Relaxed structures: SrTiO3/NaSbO3 on NdGaO3(001)

Each layer is strained to the substrate's lattice, and an alloy is one ordered cell. In a superlattice, the layers' middles were held while the interfaces relaxed.

A superlattice of the two layers (Na11O72Sb11Sr13Ti13), relaxed in r2SCAN:
120
Lattice="5.47 0 0 0 5.47 0 0 -0.0004 46.6595" pbc="T T T"
Sb 0.013 5.446 0.024
O 3.946 1.199 0.139
Ti 2.716 2.711 0.074
O 4.262 3.916 0.149
O 0.444 0.094 1.935
Na 5.449 2.586 1.859
O 2.363 2.795 1.914
Na 2.771 5.309 1.854
O 3.857 1.118 3.498
O 4.35 3.859 3.489
Sb 2.738 2.729 3.835
Sb 5.465 5.466 3.845
O 1.128 1.59 4.176
O 1.604 4.324 4.169
Na 2.692 0.194 5.737
O 3.219 2.609 5.748
Na 0.041 2.929 5.741
O 4.983 5.34 5.753
O 1.131 1.595 7.313
O 1.604 4.33 7.313
Sb 0 0 7.658
Sb 2.735 2.735 7.658
O 3.866 1.14 8.003
O 4.339 3.875 8.003
O 0.482 0.122 9.572
Na 5.429 2.538 9.572
O 2.253 2.857 9.572
Na 2.776 5.273 9.572
O 3.866 1.14 11.142
O 4.339 3.875 11.142
Sb 0 0 11.487
Sb 2.735 2.735 11.487
O 1.131 1.595 11.832
O 1.604 4.33 11.832
Na 2.694 0.197 13.401
O 3.217 2.613 13.401
Na 0.041 2.932 13.401
O 4.988 5.348 13.401
O 1.129 1.597 14.961
O 1.607 4.335 14.992
Sb 5.465 0.005 15.311
Sb 2.737 2.732 15.311
O 3.86 1.136 15.654
O 4.341 3.874 15.659
O 0.449 0.164 17.225
Na 5.446 2.552 17.223
O 2.274 2.808 17.224
Na 2.759 5.278 17.229
O 4.348 3.86 18.804
O 3.821 1.086 18.916
Sb 2.734 2.732 19.142
Sb 0.006 5.459 19.14
O 1.644 4.37 19.349
O 1.123 1.609 19.502
O 3.043 2.757 21.07
O 5.23 5.357 21.073
Sr 2.722 0.081 21.26
Na 0.002 2.827 21.316
O 1.33 1.39 22.95
O 1.398 4.128 22.992
Ti 5.464 0.063 23.069
Ti 2.752 2.805 23.071
O 4.053 1.318 23.179
O 4.106 4.088 23.222
O 0.113 0.021 25.017
Sr 2.736 0.029 25.031
O 2.624 2.714 25.018
Sr 0 2.764 24.997
O 4.211 1.477 26.936
O 4.001 4.21 26.925
Ti 0.008 0.013 26.979
O 1.481 1.26 27.043
Ti 2.724 2.744 26.978
O 1.26 3.997 27.02
O 5.438 -0.001 28.944
O 2.767 2.745 28.944
Sr 5.467 2.733 28.938
Sr 2.74 5.466 28.943
Ti 0 0 30.906
O 3.975 1.24 30.906
O 1.24 1.495 30.905
Ti 2.735 2.735 30.906
O 4.23 3.975 30.906
O 1.495 4.23 30.905
O 0 0 32.875
Sr 2.735 0 32.875
Sr 0 2.735 32.875
O 2.735 2.735 32.875
Ti 0 0 34.844
O 1.495 1.24 34.844
O 4.23 1.495 34.844
Ti 2.735 2.735 34.844
O 1.24 3.975 34.844
O 3.975 4.23 34.844
O 0 0 36.813
Sr 2.735 0 36.813
Sr 0 2.735 36.813
O 2.735 2.735 36.813
Ti 0.009 0.002 38.753
O 3.987 1.251 38.804
O 1.239 1.493 38.753
Ti 2.729 2.736 38.8
O 4.223 3.993 38.806
O 1.488 4.234 38.756
Sr 2.737 0.008 40.74
Sr 0.002 2.743 40.741
O 2.663 2.732 40.733
O 0.075 0.003 40.753
O 4.176 1.439 42.622
O 4.03 4.18 42.615
Ti 5.465 0.014 42.66
O 1.428 1.302 42.787
Ti 2.749 2.751 42.758
O 1.297 4.041 42.781
Sr 2.729 0.027 44.628
Sr 0 2.755 44.631
O 2.899 2.728 44.663
O 5.279 5.447 44.694
O 1.248 1.483 46.398
O 1.513 4.209 46.406
